Relaxed point defects in InAlN2 (Pna21)

Each is one defect in a periodic cell, named by the atoms that it adds and removes. Nearby atoms may have rearranged, and its site needn't be the most stable one. Unless it was free, the lattice is the bulk crystal's, which may come from another functional.

Cd in place of one In atom (Al16CdIn15N32, charge +2, atomic moments summing to 0.7 μB), loosely relaxed in r2SCAN:
64
Lattice="-5.714 -6.6458 5.3594 5.714 -6.6458 5.3594 -5.714 6.6458 5.3594" pbc="T T T"
N -2.246 2.359 2.168
In -0.564 -0.899 2.731
N -4.072 -4.926 4.291
N -0.381 -4.04 4.584
N -3.173 0.73 4.579
N -3.387 -2.188 4.838
N -0.578 -1.011 4.871
In 0.502 -5.824 5.387
In 3.259 -4.193 5.409
In -2.369 -3.992 5.39
Al -5.131 -2.468 5.39
Al 0.415 -2.516 5.4
Al -2.372 -0.761 5.397
In -5.176 0.77 5.369
In -2.326 2.469 5.413
Al -5.304 4.086 5.37
Cd -5.324 -6.165 5.676
N 3.207 -7.307 7.231
N -5.364 -2.663 7.235
N -2.516 -7.335 7.269
N 0.342 -2.672 7.267
N -2.519 -0.663 7.266
N -5.376 3.976 7.26
N -2.259 -4.302 7.528
N -5.117 0.962 7.547
N -7.992 2.375 7.527
N 0.604 -5.689 7.551
N -2.24 2.372 7.634
N -5.117 -5.693 7.771
In 2.345 -9.099 8.032
In -3.362 -2.483 8.044
In -6.24 -0.828 8.009
In -0.511 -0.826 7.998
In -3.415 -9.153 8.093
In -0.497 -7.468 8.092
Al -3.263 -5.803 8.084
Al 2.433 -5.811 8.055
Al -0.43 -4.18 8.061
Al -6.146 -4.145 8.077
Al -3.292 0.832 8.066
Al -6.169 2.459 8.052
N 0.458 -10.798 9.675
N -3.119 -5.982 9.95
N -0.323 -4.087 9.941
N -6.089 -3.964 9.945
N -3.192 0.669 9.946
N -0.662 -1.142 10.127
N -0.605 -7.735 10.25
N -9.181 -2.352 10.226
N -3.466 -2.363 10.203
N -6.305 -0.962 10.192
N -3.442 -9.012 10.262
In -5.183 -5.837 10.532
In -2.32 -4.139 10.702
Al -5.259 -2.491 10.722
Al -2.428 -0.877 10.717
Al -2.42 -7.489 10.795
Al -7.972 -1.169 10.899
N -5.375 -2.604 12.596
N -2.569 -7.27 12.71
N -5.206 -5.712 12.653
Al -3.459 -5.682 13.241
Al -6.085 -4.199 13.248
In -3.393 -9.14 13.401

Si in place of one N atom (Al16In16N31Si, charge -1), relaxed in r2SCAN:
64
Lattice="-5.714 -6.6458 5.3594 5.714 -6.6458 5.3594 -5.714 6.6458 5.3594" pbc="T T T"
In -0.641 -0.999 2.741
N -0.334 -4.013 4.582
N -3.192 0.659 4.575
N -3.466 -2.387 4.89
N -0.635 -1.026 4.964
In -5.226 -5.88 5.11
In 0.54 -5.806 5.39
In -2.344 -4.195 5.375
In 3.397 -4.13 5.37
Al -5.298 -2.511 5.384
Al 0.449 -2.505 5.388
Al -2.458 -0.86 5.404
In -5.188 0.806 5.378
In -2.407 2.499 5.394
Al -5.29 4.172 5.369
N 3.102 -7.378 7.234
N -5.385 3.925 7.233
N -2.346 -7.366 7.275
N 0.375 -2.635 7.252
N -5.443 -2.537 7.267
N -2.603 -0.702 7.268
Si -5.113 -5.706 7.502
N -2.128 -4.255 7.544
N -7.961 2.349 7.532
N -2.299 2.346 7.544
N 0.622 -5.668 7.553
N 3.327 -4.209 7.558
N -5.115 0.981 7.55
In -0.57 -0.837 7.909
In -3.396 -9.094 8.023
In -3.425 -2.57 8.026
In 2.321 -9.195 8.071
In -0.395 -7.509 8.063
Al -2.96 -5.83 8.141
Al 2.436 -5.809 8.052
Al -0.348 -4.135 8.068
Al -6.344 -3.934 8.136
In -6.249 -0.751 8.074
Al -3.307 0.836 8.074
Al -6.144 2.46 8.066
N -0.368 -10.611 9.847
N -8.85 0.661 9.84
N -0.283 -4.023 9.943
N -3.07 -5.936 10.018
N -6.149 -3.924 10.007
N -3.187 0.697 9.952
N -0.657 -1.06 10.078
N -3.452 -8.972 10.202
N -0.569 -7.632 10.22
N -3.474 -2.363 10.192
N -6.284 -0.945 10.231
N -9.174 -2.302 10.266
In -5.186 -5.809 10.539
Al -2.386 -7.499 10.749
In -2.285 -4.091 10.733
Al -5.28 -2.462 10.749
Al -2.435 -0.854 10.704
Al -8.107 -0.811 10.75
N -2.505 -7.333 12.606
N -5.345 -2.664 12.602
N -5.131 -5.671 12.821
Al -3.292 -5.808 13.339
Al -6.175 -4.159 13.346
In -3.417 -9.063 13.45

Si in place of one N atom (Al16In16N31Si, charge +1), loosely relaxed in r2SCAN:
64
Lattice="-5.714 -6.6458 5.3594 5.714 -6.6458 5.3594 -5.714 6.6458 5.3594" pbc="T T T"
In -0.6 -0.694 2.666
N -0.331 -4.007 4.583
N -3.216 0.651 4.57
N -3.452 -2.408 4.888
N -0.609 -0.962 4.867
In -5.219 -5.904 4.983
Al -5.271 -2.636 5.339
Al 0.44 -2.48 5.35
In 0.512 -5.812 5.394
In -2.327 -4.206 5.386
In 3.363 -4.147 5.357
Al -2.453 -0.864 5.365
In -5.205 0.783 5.374
Al -5.296 4.186 5.389
In -2.489 2.474 5.452
N 3.128 -7.336 7.238
N -5.331 -3.16 7.228
N 0.349 -2.611 7.223
N -2.623 -0.698 7.242
N -2.419 -7.332 7.284
Si -4.941 -5.15 7.274
N -5.403 4.098 7.281
N -5.131 1.002 7.541
N -7.953 2.363 7.522
N 0.558 -5.708 7.562
N -2.083 -4.222 7.564
N 3.218 -4.232 7.558
N -2.318 2.346 7.564
In -0.596 -0.843 7.922
In 2.358 -9.171 8.064
In -3.392 -9.099 8.057
In -0.446 -7.54 8.11
Al 2.352 -5.833 8.059
Al -0.324 -4.124 8.08
In -3.343 -2.555 8.064
In -6.252 -0.733 8.09
Al -3.322 0.836 8.085
Al -6.156 2.538 8.072
Al -2.925 -5.773 8.169
Al -6.603 -3.992 8.343
N -0.42 -10.653 9.812
N -8.818 0.646 9.836
N -3.074 -5.961 10.02
N -0.266 -4.02 9.967
N -3.219 0.68 9.954
N -6.178 -3.985 10.104
N -0.667 -1.053 10.098
N -3.45 -8.976 10.217
N -3.481 -2.374 10.208
N -6.286 -0.995 10.21
N -0.543 -7.708 10.317
N -9.182 -2.311 10.269
In -5.151 -5.821 10.652
In -2.274 -4.099 10.735
Al -8.114 -0.827 10.748
Al -2.454 -0.848 10.714
Al -2.377 -7.529 10.762
Al -5.278 -2.484 10.773
N -2.47 -7.361 12.619
N -5.341 -2.652 12.625
N -5.113 -5.69 12.87
Al -3.25 -5.802 13.348
Al -6.184 -4.16 13.329
In -3.476 -9.038 13.457

Si in place of one N atom (Al16In16N31Si, charge +3), loosely relaxed in r2SCAN:
64
Lattice="-5.714 -6.6458 5.3594 5.714 -6.6458 5.3594 -5.714 6.6458 5.3594" pbc="T T T"
In -0.467 -0.843 2.616
N -0.31 -4.026 4.508
N -3.174 0.633 4.496
N -3.39 -2.355 4.812
N -0.563 -0.956 4.789
Al -5.201 -2.471 5.084
In -5.175 -5.806 5.335
In 0.541 -5.834 5.281
In 3.371 -4.179 5.266
In -2.285 -4.127 5.347
Al 0.433 -2.493 5.305
Al -2.38 -0.858 5.333
In -5.167 0.85 5.259
Al -5.208 4.161 5.315
In -2.412 2.274 5.517
N 3.253 -7.336 7.203
N 0.311 -2.632 7.182
N -2.496 -0.69 7.203
N -5.295 3.973 7.181
N -2.57 -7.295 7.378
N 3.444 -4.319 7.439
N 0.601 -5.671 7.469
N -5.122 -5.61 7.525
N -2.263 -4.262 7.512
In -6.155 -0.988 7.521
N -5.098 0.919 7.465
N -7.922 2.333 7.479
N -2.239 2.322 7.604
In -3.498 -2.487 7.927
In 2.487 -9.158 8.016
In -0.502 -7.451 7.965
Al 2.432 -5.836 7.971
Al -6.231 -4.238 8.031
Al -0.425 -4.148 7.989
In -0.526 -0.836 8.01
Al -3.29 0.775 8.044
Al -6.115 2.444 7.988
In -3.363 -9.162 8.064
Al -3.308 -5.725 8.067
Si -7.08 -2.289 9.489
N -3.21 -5.881 9.911
N -0.244 -3.979 9.861
N -6.154 -3.804 9.927
N -3.182 0.636 9.904
N -8.886 0.717 9.924
N -0.326 -10.663 9.953
N -8.818 -2.342 10.127
N -3.446 -8.998 10.209
N -0.583 -7.618 10.22
N -3.389 -2.353 10.169
N -0.507 -0.98 10.186
N -6.349 -1.087 10.526
Al -2.46 -7.44 10.631
In -5.148 -5.865 10.75
In -2.25 -4.124 10.67
Al -2.355 -0.852 10.69
Al -5.061 -2.493 10.932
Al -8.193 -0.65 10.924
N -2.557 -7.271 12.476
N -5.279 -2.664 12.742
N -5.105 -5.675 12.893
In -3.394 -9.129 13.108
Al -3.25 -5.802 13.375
Al -6.108 -4.185 13.434

Si in place of one N atom (Al16In16N31Si, atomic moments summing to 0.5 μB), loosely relaxed in r2SCAN:
64
Lattice="-5.714 -6.6458 5.3594 5.714 -6.6458 5.3594 -5.714 6.6458 5.3594" pbc="T T T"
In -0.681 -1.004 2.76
N -0.337 -4.013 4.587
N -3.197 0.66 4.576
N -3.472 -2.383 4.891
In -5.236 -5.878 5.046
N -0.635 -1.026 4.966
In 0.53 -5.811 5.388
In -2.347 -4.185 5.371
In 3.382 -4.131 5.357
Al -5.3 -2.512 5.378
Al 0.45 -2.509 5.39
Al -2.464 -0.858 5.406
In -5.194 0.805 5.378
In -2.412 2.489 5.401
Al -5.293 4.17 5.371
N 3.091 -7.385 7.239
N -5.391 3.95 7.244
N -2.429 -7.316 7.279
N -5.43 -2.573 7.27
N 0.394 -2.64 7.255
N -2.598 -0.69 7.267
Si -5.089 -5.747 7.453
N -2.126 -4.219 7.545
N -5.122 0.984 7.549
N -7.969 2.355 7.542
N -2.306 2.351 7.546
N 0.605 -5.672 7.555
N 3.368 -4.253 7.552
In -0.572 -0.852 7.913
In -3.4 -9.103 8.034
In -3.409 -2.537 8.039
In 2.294 -9.197 8.074
In -0.435 -7.501 8.061
Al 2.42 -5.826 8.057
Al -0.343 -4.128 8.074
In -6.243 -0.75 8.076
Al -3.312 0.84 8.078
Al -6.151 2.468 8.072
Al -2.924 -5.761 8.188
Al -6.353 -3.893 8.179
N -8.855 0.667 9.847
N -0.378 -10.611 9.856
N -0.292 -4.025 9.95
N -3.087 -5.928 10.033
N -6.129 -3.958 10.012
N -3.196 0.695 9.955
N -0.662 -1.062 10.083
N -3.454 -8.969 10.206
N -0.577 -7.634 10.221
N -3.481 -2.36 10.201
N -6.298 -0.959 10.236
N -9.171 -2.312 10.264
In -5.185 -5.829 10.599
Al -2.441 -0.852 10.708
Al -8.123 -0.808 10.745
Al -2.389 -7.5 10.755
In -2.286 -4.077 10.753
Al -5.282 -2.465 10.754
N -2.5 -7.34 12.614
N -5.379 -2.654 12.606
N -5.134 -5.673 12.85
Al -3.286 -5.809 13.345
Al -6.188 -4.156 13.355
In -3.404 -9.078 13.45

Si in place of one N atom (Al16In16N31Si, charge +2, atomic moments summing to 0.6 μB), loosely relaxed in r2SCAN:
64
Lattice="-5.714 -6.6458 5.3594 5.714 -6.6458 5.3594 -5.714 6.6458 5.3594" pbc="T T T"
In -0.572 -0.692 2.688
N -0.334 -4.006 4.578
N -3.22 0.663 4.574
In -5.161 -5.908 4.842
N -3.452 -2.397 4.878
N -0.611 -0.96 4.877
Al -5.267 -2.606 5.331
Al 0.435 -2.485 5.347
In 0.514 -5.809 5.387
In -2.324 -4.188 5.368
In 3.352 -4.147 5.361
Al -2.459 -0.855 5.361
In -5.205 0.795 5.373
Al -5.294 4.186 5.391
In -2.482 2.479 5.452
Si -4.93 -5.034 7.147
N -5.309 -3.176 7.229
N 0.327 -2.63 7.223
N -2.625 -0.691 7.241
N -2.424 -7.351 7.274
N 3.161 -7.315 7.251
N -5.398 4.107 7.281
N -5.126 1.018 7.538
N -7.95 2.369 7.505
N 0.554 -5.706 7.557
N -2.147 -4.237 7.566
N 3.242 -4.234 7.56
N -2.308 2.35 7.565
In -0.612 -0.866 7.922
In 2.378 -9.157 8.054
In -3.396 -9.116 8.063
In -0.435 -7.539 8.107
Al 2.356 -5.824 8.066
Al -0.35 -4.138 8.08
In -3.348 -2.516 8.085
In -6.278 -0.676 8.104
Al -3.319 0.844 8.088
Al -6.155 2.549 8.066
Al -2.896 -5.823 8.167
Al -6.589 -3.982 8.362
N -0.417 -10.65 9.84
N -8.764 0.643 9.82
N -3.13 -5.964 9.994
N -0.286 -4.013 9.961
N -3.216 0.683 9.955
N -6.154 -3.997 10.113
N -0.646 -1.026 10.12
N -3.456 -8.982 10.219
N -3.467 -2.359 10.221
N -6.277 -1.004 10.209
N -0.555 -7.693 10.312
N -9.182 -2.315 10.257
In -5.176 -5.83 10.706
In -2.287 -4.102 10.725
Al -8.102 -0.842 10.739
Al -2.439 -0.83 10.728
Al -2.392 -7.531 10.75
Al -5.266 -2.484 10.778
N -2.481 -7.362 12.605
N -5.33 -2.651 12.632
N -5.113 -5.694 12.925
Al -3.228 -5.796 13.336
Al -6.187 -4.146 13.342
In -3.483 -9.049 13.446

Be in place of one In atom (Al16BeIn15N32, charge -1), loosely relaxed in r2SCAN:
64
Lattice="-5.714 -6.6458 5.3594 5.714 -6.6458 5.3594 -5.714 6.6458 5.3594" pbc="T T T"
N -2.254 2.341 2.17
In -0.471 -0.743 2.559
N -0.388 -4.021 4.59
N -3.19 0.695 4.588
N -0.585 -0.976 4.782
N -3.444 -2.335 4.856
In -2.434 -4.205 5.339
In 3.481 -4.201 5.34
In -5.202 0.826 5.341
Be -5.147 -5.785 5.363
In 0.517 -5.815 5.367
Al -5.26 -2.562 5.365
Al 0.412 -2.491 5.366
Al -2.395 -0.836 5.362
In -2.303 2.514 5.358
Al -5.279 4.231 5.379
N -2.528 -7.349 7.256
N 3.189 -7.319 7.259
N -5.098 -5.636 7.271
N -5.363 -2.613 7.255
N 0.316 -2.606 7.263
N -2.481 -0.674 7.256
N -5.382 4.003 7.259
N -2.265 -4.298 7.526
N -5.118 0.985 7.529
N 0.59 -5.657 7.558
N -7.996 2.323 7.562
N -2.236 2.348 7.561
In 2.352 -9.133 8.037
In -0.535 -7.475 8.027
Al -3.332 -5.805 7.973
Al -6.114 -4.181 7.971
In -3.358 -2.487 8.03
In -6.243 -0.818 8.034
Al -3.287 0.836 8.046
In -3.384 -9.16 8.054
Al 2.426 -5.803 8.06
Al -0.451 -4.135 8.052
In -0.489 -0.77 8.143
Al -6.164 2.491 8.058
N -3.207 -5.98 9.883
N -6.019 -4.009 9.883
N -0.358 -3.963 9.943
N -3.211 0.684 9.928
N -0.191 -10.858 10.014
N -9.18 0.674 10.014
N -3.444 -9.036 10.242
N -0.6 -7.669 10.212
N -9.166 -2.367 10.201
N -3.427 -2.314 10.224
N -6.357 -0.959 10.226
N -0.479 -0.774 10.322
Al -2.434 -7.493 10.728
In -5.2 -5.84 10.7
In -2.363 -4.163 10.719
Al -5.28 -2.479 10.724
Al -8.229 -0.806 10.726
Al -2.361 -0.789 10.737
N -2.537 -7.314 12.625
N -5.375 -2.654 12.623
N -5.123 -5.67 12.836
In -3.38 -9.162 13.374
Al -3.356 -5.819 13.471
Al -6.108 -4.196 13.468

Be in place of one In atom (Al16BeIn15N32, charge +1), loosely relaxed in r2SCAN:
64
Lattice="-5.714 -6.6458 5.3594 5.714 -6.6458 5.3594 -5.714 6.6458 5.3594" pbc="T T T"
N -2.232 2.343 2.149
In -0.518 -0.823 2.615
N -4.243 -5.249 4.546
N -0.432 -4.054 4.612
N -3.176 0.717 4.59
N -3.412 -2.235 4.846
N -0.572 -1.012 4.794
In 3.523 -4.248 5.345
In 0.542 -5.805 5.388
In -2.485 -4.103 5.357
Al -5.17 -2.504 5.376
Al 0.399 -2.523 5.4
Al -2.363 -0.798 5.383
In -5.186 0.827 5.359
In -2.274 2.464 5.375
Al -5.274 4.193 5.405
Be -5.271 -6.062 5.599
N -5.354 -2.638 7.239
N -2.507 -7.367 7.262
N 3.183 -7.311 7.256
N -5.134 -5.721 7.305
N 0.307 -2.613 7.29
N -2.472 -0.663 7.273
N -5.376 3.968 7.281
N -2.28 -4.315 7.517
N -5.122 0.97 7.546
N 0.595 -5.658 7.569
N -8.025 2.345 7.569
N -2.236 2.372 7.6
In 2.344 -9.103 8.043
Al -3.33 -5.821 7.971
Al -6.105 -4.198 7.972
In -3.345 -2.478 8.032
In -6.253 -0.824 8.002
In -3.412 -9.175 8.117
In -0.496 -7.463 8.082
Al 2.434 -5.799 8.058
Al -0.459 -4.147 8.061
In -0.488 -0.767 8.148
Al -3.286 0.833 8.057
Al -6.187 2.463 8.071
N 0.164 -10.87 9.845
N -3.184 -6.004 9.871
N -6.01 -4.006 9.868
N -3.177 0.677 9.936
N -0.349 -3.98 9.952
N -9.153 -2.373 10.197
N -3.39 -2.332 10.211
N -6.282 -0.969 10.196
N -3.414 -9.077 10.295
N -0.612 -7.702 10.251
N -0.465 -0.805 10.364
In -5.198 -5.87 10.605
In -2.35 -4.18 10.717
Al -5.215 -2.505 10.699
Al -2.447 -7.49 10.777
Al -2.357 -0.815 10.752
Al -7.968 -1.174 10.883
N -5.371 -2.617 12.584
N -2.595 -7.252 12.712
N -5.214 -5.682 12.698
Al -6.089 -4.181 13.33
In -3.383 -9.168 13.352
Al -3.508 -5.691 13.387

Be in place of one In atom (Al16BeIn15N32, charge +3), loosely relaxed in r2SCAN:
64
Lattice="-5.714 -6.6458 5.3594 5.714 -6.6458 5.3594 -5.714 6.6458 5.3594" pbc="T T T"
N -0.024 0.023 0.338
N -2.3 2.35 2.173
In -0.581 -0.856 2.615
N -0.332 -3.992 4.603
N -3.191 0.719 4.616
N -0.558 -0.943 4.806
Be -4.873 -5.424 4.911
N -3.426 -2.321 4.907
In 3.498 -4.205 5.343
In 0.507 -5.786 5.396
In -2.326 -4.12 5.364
Al -5.24 -2.515 5.389
Al 0.466 -2.481 5.371
Al -2.405 -0.809 5.376
In -5.196 0.786 5.37
In -2.348 2.505 5.443
Al -5.144 3.969 5.479
N -2.525 -7.333 7.274
N 3.115 -7.343 7.316
N -5.367 -2.631 7.279
N 0.324 -2.592 7.265
N -2.503 -0.67 7.27
N -5.349 3.994 7.299
N -2.238 -4.248 7.546
N -5.098 0.996 7.542
N 0.578 -5.648 7.577
N -7.963 2.353 7.579
N -2.237 2.358 7.611
In -0.459 -7.502 8.048
In -0.502 -0.757 7.973
In 2.325 -9.177 8.112
In -3.355 -9.144 8.122
Al 2.396 -5.796 8.104
Al -0.408 -4.111 8.071
In -3.366 -2.472 8.056
In -6.222 -0.752 8.078
Al -3.284 0.842 8.077
Al -6.143 2.48 8.092
Al -2.868 -5.82 8.192
Al -6.387 -3.825 8.178
N -0.149 -10.781 9.981
N -3.159 -5.958 9.979
N -6.069 -3.993 9.96
N -0.357 -3.98 9.957
N -3.189 0.669 9.961
N -9.056 0.769 9.978
N -0.582 -7.662 10.228
N -3.487 -2.369 10.224
N -9.161 -2.324 10.219
N -3.399 -9.034 10.282
N -6.352 -0.941 10.255
N -0.665 -0.796 10.339
In -5.177 -5.807 10.708
Al -8.207 -0.762 10.736
Al -2.39 -7.515 10.784
In -2.337 -4.113 10.793
Al -5.309 -2.458 10.763
Al -2.642 -0.854 10.842
N -5.365 -2.653 12.634
N -2.501 -7.313 12.658
N -5.094 -5.653 12.87
In -3.411 -9.106 13.39
Al -3.285 -5.793 13.431
Al -6.115 -4.167 13.439

Be in place of one In atom (Al16BeIn15N32, atomic moments summing to 0.7 μB), loosely relaxed in r2SCAN:
64
Lattice="-5.714 -6.6458 5.3594 5.714 -6.6458 5.3594 -5.714 6.6458 5.3594" pbc="T T T"
N -2.255 2.342 2.162
In -0.481 -0.746 2.561
N -0.389 -4.019 4.585
N -3.193 0.7 4.586
N -3.44 -2.33 4.849
N -0.583 -0.971 4.775
In -2.43 -4.199 5.336
In 3.47 -4.2 5.337
In -5.205 0.83 5.336
Be -5.139 -5.841 5.401
In 0.515 -5.814 5.364
Al -5.252 -2.554 5.365
Al 0.412 -2.49 5.363
Al -2.391 -0.833 5.362
In -2.302 2.516 5.351
Al -5.275 4.221 5.376
N -2.533 -7.344 7.249
N -5.099 -5.642 7.247
N 3.186 -7.317 7.257
N -5.363 -2.612 7.25
N 0.313 -2.6 7.258
N -2.478 -0.67 7.255
N -5.384 4.006 7.253
N -2.268 -4.293 7.517
N -5.121 0.989 7.52
N -2.242 2.355 7.549
N 0.587 -5.653 7.551
N -8.003 2.327 7.56
In 2.344 -9.13 8.03
In -0.535 -7.468 8.02
Al -3.329 -5.796 7.973
Al -6.12 -4.175 7.969
Al -0.455 -4.129 8.045
In -3.358 -2.481 8.027
In -6.246 -0.812 8.028
Al -3.289 0.841 8.04
In -3.388 -9.153 8.05
Al 2.422 -5.799 8.057
In -0.488 -0.765 8.138
Al -6.173 2.496 8.055
N -3.211 -5.975 9.878
N -6.02 -4.008 9.875
N -0.364 -3.962 9.937
N -3.211 0.687 9.923
N -0.203 -10.835 9.997
N -9.198 0.681 10.015
N -3.444 -9.034 10.235
N -0.603 -7.664 10.205
N -9.168 -2.36 10.187
N -3.427 -2.314 10.217
N -6.359 -0.954 10.215
N -0.478 -0.768 10.321
Al -2.439 -7.491 10.725
In -5.202 -5.838 10.697
In -2.366 -4.161 10.719
Al -5.278 -2.477 10.717
Al -8.224 -0.809 10.724
Al -2.369 -0.793 10.738
N -2.538 -7.309 12.622
N -5.381 -2.646 12.612
N -5.129 -5.666 12.83
In -3.383 -9.157 13.361
Al -3.363 -5.812 13.464
Al -6.115 -4.185 13.451

Be in place of one In atom (Al16BeIn15N32, charge +2, atomic moments summing to 0.7 μB), loosely relaxed in r2SCAN:
64
Lattice="-5.714 -6.6458 5.3594 5.714 -6.6458 5.3594 -5.714 6.6458 5.3594" pbc="T T T"
N -0.044 0.018 0.431
N -2.298 2.355 2.176
In -0.547 -0.841 2.568
N -0.34 -3.999 4.605
N -3.183 0.719 4.611
N -0.555 -0.946 4.778
N -3.42 -2.312 4.904
Be -4.94 -5.444 4.961
In 3.517 -4.207 5.342
In 0.527 -5.79 5.389
In -2.34 -4.13 5.354
Al -5.237 -2.506 5.378
Al 0.458 -2.48 5.37
Al -2.388 -0.805 5.374
In -5.191 0.808 5.368
In -2.365 2.524 5.437
Al -5.227 4.074 5.438
N -2.519 -7.337 7.277
N 3.123 -7.339 7.295
N -5.366 -2.634 7.273
N 0.313 -2.589 7.265
N -2.483 -0.666 7.27
N -5.34 3.97 7.292
N -2.244 -4.255 7.543
N -5.095 0.987 7.546
N 0.584 -5.651 7.57
N -7.966 2.35 7.577
N -2.233 2.36 7.603
In -0.457 -7.5 8.044
In -3.36 -2.464 8.049
In -3.368 -9.152 8.114
In 2.339 -9.159 8.099
Al 2.405 -5.804 8.095
Al -0.407 -4.118 8.07
In -6.227 -0.753 8.075
In -0.503 -0.768 8.082
Al -3.274 0.842 8.077
Al -6.138 2.481 8.088
Al -2.879 -5.825 8.19
Al -6.383 -3.826 8.18
N -0.148 -10.753 9.964
N -3.172 -5.956 9.979
N -6.064 -3.991 9.962
N -0.355 -3.999 9.954
N -3.184 0.68 9.958
N -9.092 0.772 9.986
N -0.582 -7.651 10.229
N -9.174 -2.326 10.22
N -3.476 -2.348 10.216
N -3.401 -9.033 10.281
N -6.362 -0.938 10.252
N -0.602 -0.975 10.391
In -5.194 -5.82 10.724
Al -8.23 -0.761 10.734
Al -2.396 -7.512 10.783
In -2.335 -4.106 10.785
Al -5.297 -2.448 10.757
Al -2.539 -0.841 10.8
N -5.358 -2.65 12.625
N -2.508 -7.309 12.659
N -5.107 -5.664 12.878
In -3.421 -9.107 13.395
Al -3.301 -5.789 13.443
Al -6.111 -4.161 13.438

Pd in place of one In atom (Al16In15N32Pd, charge -1, atomic moments summing to 1.7 μB), loosely relaxed in r2SCAN:
64
Lattice="-5.714 -6.6458 5.3594 5.714 -6.6458 5.3594 -5.714 6.6458 5.3594" pbc="T T T"
N -2.255 2.346 2.169
In -0.498 -0.806 2.603
N -0.359 -4.007 4.585
N -3.18 0.69 4.574
N -0.583 -0.98 4.819
N -3.44 -2.316 4.862
Pd -5.284 -5.834 5.327
In 3.452 -4.172 5.343
In 0.52 -5.814 5.353
In -2.394 -4.161 5.355
Al -5.263 -2.455 5.375
Al 0.428 -2.488 5.37
Al -2.391 -0.827 5.367
In -5.176 0.822 5.365
In -2.329 2.509 5.356
Al -5.273 4.129 5.377
N -2.517 -7.337 7.26
N 3.183 -7.335 7.255
N -5.376 -2.615 7.256
N 0.329 -2.627 7.257
N -2.495 -0.675 7.253
N -5.36 3.985 7.262
N 0.604 -5.663 7.533
N -2.26 -4.299 7.536
N -5.113 0.978 7.547
N -2.255 2.347 7.538
N -7.976 2.35 7.526
N -5.115 -5.659 7.556
In 2.335 -9.145 8.044
In -0.52 -7.464 8.036
Al -3.301 -5.811 8.031
Al 2.431 -5.809 8.049
Al -6.139 -4.155 8.03
Al -0.435 -4.156 8.047
In -3.369 -2.491 8.025
In -6.247 -0.812 8.045
In -3.372 -9.15 8.057
In -0.501 -0.802 8.107
Al -3.283 0.834 8.052
Al -6.153 2.487 8.062
N -0.307 -10.545 9.89
N -3.195 -5.962 9.925
N -6.053 -4.005 9.924
N -0.329 -4.041 9.931
N -8.916 0.694 9.92
N -3.192 0.676 9.933
N -3.443 -9.005 10.235
N -0.593 -7.592 10.22
N -9.167 -2.358 10.203
N -3.476 -2.351 10.2
N -0.648 -1.106 10.242
N -6.33 -0.967 10.22
Al -2.421 -7.477 10.73
In -5.199 -5.833 10.695
In -2.335 -4.14 10.701
Al -5.291 -2.482 10.718
Al -2.43 -0.854 10.733
Al -8.182 -0.824 10.732
N -2.526 -7.321 12.613
N -5.371 -2.622 12.595
N -5.123 -5.657 12.867
In -3.379 -9.15 13.377
Al -3.311 -5.799 13.412
Al -6.133 -4.142 13.406

Pd in place of one In atom (Al16In15N32Pd, charge +1, atomic moments summing to 1.6 μB), loosely relaxed in r2SCAN:
64
Lattice="-5.714 -6.6458 5.3594 5.714 -6.6458 5.3594 -5.714 6.6458 5.3594" pbc="T T T"
N -2.267 2.352 2.172
In -0.524 -0.832 2.654
N -0.366 -4.019 4.581
N -3.187 0.693 4.585
N -0.583 -0.977 4.836
N -3.438 -2.329 4.855
Pd -5.243 -5.824 5.321
In -5.19 0.824 5.349
In 0.528 -5.815 5.362
In 3.4 -4.162 5.364
In -2.371 -4.14 5.353
Al -5.238 -2.452 5.399
Al 0.427 -2.497 5.372
Al -2.404 -0.827 5.372
In -2.313 2.496 5.364
Al -5.24 4.126 5.396
N -2.532 -7.336 7.25
N 3.191 -7.323 7.265
N -5.372 -2.613 7.262
N 0.33 -2.632 7.258
N -2.5 -0.68 7.261
N -5.37 3.995 7.266
N -5.159 -5.656 7.46
N 0.596 -5.662 7.543
N -2.271 -4.3 7.522
N -5.109 0.982 7.53
N -7.983 2.341 7.542
N -2.242 2.351 7.561
In -3.374 -9.155 8.05
In 2.336 -9.139 8.035
In -0.525 -7.461 8.022
Al -3.293 -5.809 8.012
Al -0.444 -4.155 8.045
Al -6.169 -4.123 8.031
In -3.369 -2.491 8.036
In -6.239 -0.803 8.033
In -0.502 -0.809 8.035
Al 2.422 -5.803 8.061
Al -3.283 0.836 8.052
Al -6.153 2.48 8.053
N -3.216 -5.97 9.902
N -6.032 -4.003 9.913
N -0.356 -3.995 9.934
N -9.014 0.673 9.917
N -3.18 0.686 9.936
N -0.247 -10.673 9.958
N -3.442 -9.019 10.226
N -0.601 -7.636 10.203
N -9.156 -2.371 10.211
N -3.435 -2.327 10.215
N -6.336 -0.953 10.214
N -0.532 -0.957 10.259
Al -2.429 -7.487 10.722
In -5.204 -5.827 10.702
In -2.353 -4.153 10.712
Al -5.278 -2.474 10.722
Al -8.17 -0.859 10.741
Al -2.427 -0.816 10.758
N -2.526 -7.326 12.608
N -5.373 -2.631 12.607
N -5.126 -5.667 12.865
In -3.381 -9.149 13.387
Al -3.321 -5.808 13.369
Al -6.123 -4.162 13.386
